Relaxed crystal structures

K2Li3GaO4 (Ibam), relaxed in r2SCAN:
{"group": "Ibam", "cell": {"a": 4.813, "b": 9.549, "c": 10.991}, "sites": [["K", "8j", 0.229, 0.1303, 0], ["Li", "4a", 0, 0, 0.25], ["Li", "8g", 0, 0.2397, 0.25], ["Ga", "4b", 0.5, 0, 0.25], ["O", "16k", 0.2361, 0.3804, 0.1652]]}
